Relaxed surfaces of MnTiO3 (R-3)

Miller indices refer to the conventional cell with roughly a = 5.1 Å, c = 14.3 Å. A slab's termination, or an adsorbate's site, needn't be the most stable one. Unless it was free, the lattice is the bulk crystal's, which may come from another functional.

A (11-20) slab with CO added as an adsorbate (CMn12O37Ti12), relaxed in r2SCAN+U with the first 16 atoms held:
62
Lattice="-4.7127 7.5598 0 -6.5137 -7.5598 0 0 0 23.1989" pbc="T T F"
O -8.857 -1.775 6.742
O -3.264 -1.759 6.731
O -7.763 -4.764 7.023
O -6.875 2.809 7.022
O -10.154 0.982 7.253
O -4.544 1.001 7.252
Mn -4.243 -4.831 7.621
Mn -7.287 -2.768 7.628
Mn -3.329 2.731 7.617
Mn -6.411 4.807 7.618
Ti -10.054 -0.914 7.666
Ti -4.448 -0.893 7.665
Ti -7.199 -6.208 8.005
Ti -6.304 1.369 8.005
O -6.438 -0.6 8.071
O -0.826 -0.618 8.068
O -5.071 -3.002 8.402
O -4.152 4.578 8.435
O -7.957 1.625 9.039
O -2.363 1.644 9.057
O -9.384 -0.785 9.357
O -3.776 -0.827 9.408
O -6.405 -5.604 9.578
O -8.022 -3.226 9.575
O -5.484 1.998 9.556
O -7.133 4.464 9.602
Ti -4.311 -2.687 10.094
Mn -1.688 -1.018 10.086
Mn -7.397 -0.877 10.128
Ti -3.35 4.871 10.158
Ti -7.944 -4.884 10.506
Mn -9.48 1.073 10.507
Ti -6.958 2.753 10.537
Mn -3.914 1.053 10.562
O -4.197 -4.343 11.002
O -5.807 -1.868 10.997
O -3.261 3.214 11.096
O -4.78 5.703 11.139
O -1.899 0.714 11.309
O -7.456 0.97 11.416
O -8.787 -1.68 11.609
O -3.415 -1.883 11.979
O -6.035 3.193 12.004
O -7.17 -4.691 12.206
O -4.849 0.556 12.446
Ti -5.077 -1.446 12.647
O -10.282 0.712 12.588
Ti -10.366 -1.244 12.69
Mn -5.049 -4.751 12.906
Ti -6.572 0.987 13.04
Ti -1.177 0.963 12.969
Mn -7.734 -2.718 13.17
Mn -6.631 4.948 13.151
Mn -3.932 2.931 13.274
O -0.892 -0.876 13.477
O -6.836 -0.685 13.529
O -5.577 -2.917 13.584
O -3.309 4.89 13.724
O -2.416 1.723 13.917
O -7.922 2.321 13.998
C -6.891 3.098 14.28
O -5.821 2.371 14.468

A (11-20) slab with CO added as an adsorbate (CMn12O37Ti12), relaxed in r2SCAN+U with the first 16 atoms held:
62
Lattice="-4.7127 7.5598 0 -6.5137 -7.5598 0 0 0 23.1989" pbc="T T F"
O -8.857 -1.775 6.742
O -3.264 -1.759 6.731
O -7.763 -4.764 7.023
O -6.875 2.809 7.022
O -10.154 0.982 7.253
O -4.544 1.001 7.252
Mn -4.243 -4.831 7.621
Mn -7.287 -2.768 7.628
Mn -3.329 2.731 7.617
Mn -6.411 4.807 7.618
Ti -10.054 -0.914 7.666
Ti -4.448 -0.893 7.665
Ti -7.199 -6.208 8.005
Ti -6.304 1.369 8.005
O -6.438 -0.6 8.071
O -0.826 -0.618 8.068
O -5.056 -2.999 8.415
O -4.146 4.568 8.415
O -7.949 1.675 9.066
O -2.338 1.671 9.069
O -9.378 -0.801 9.353
O -3.771 -0.808 9.363
O -6.383 -5.597 9.593
O -7.994 -3.194 9.603
O -5.479 1.967 9.592
O -7.093 4.372 9.605
Ti -4.269 -2.699 10.13
Mn -7.36 -1.007 10.137
Ti -3.371 4.874 10.133
Mn -1.754 -1.018 10.156
Ti -7.874 -4.86 10.539
Mn -9.485 1.025 10.534
Mn -3.883 1.019 10.55
Ti -6.96 2.704 10.552
O -4.14 -4.361 11.073
O -5.755 -1.959 11.078
O -3.248 3.207 11.071
O -4.85 5.62 11.095
O -7.465 0.817 11.328
O -1.863 0.811 11.33
O -8.893 -1.664 11.611
O -3.282 -1.698 11.654
O -6.153 2.999 12.243
O -7.102 -4.566 12.263
O -4.801 0.607 12.62
O -10.382 0.65 12.604
Ti -4.944 -1.378 12.679
Ti -4.024 6.235 12.679
Ti -6.772 0.905 13.01
Ti -1.171 0.953 13.009
Mn -3.944 2.784 13.048
Mn -4.825 -4.82 13.055
Mn -7.9 -2.725 13.06
Mn -6.964 4.821 13.104
O -6.711 -0.977 13.426
O -1.049 -0.93 13.433
O -4.472 -2.829 13.67
O -3.474 4.782 13.662
O -2.382 1.791 13.941
O -7.926 1.808 13.969
C -6.801 4.139 15.311
O -6.874 3.853 16.395
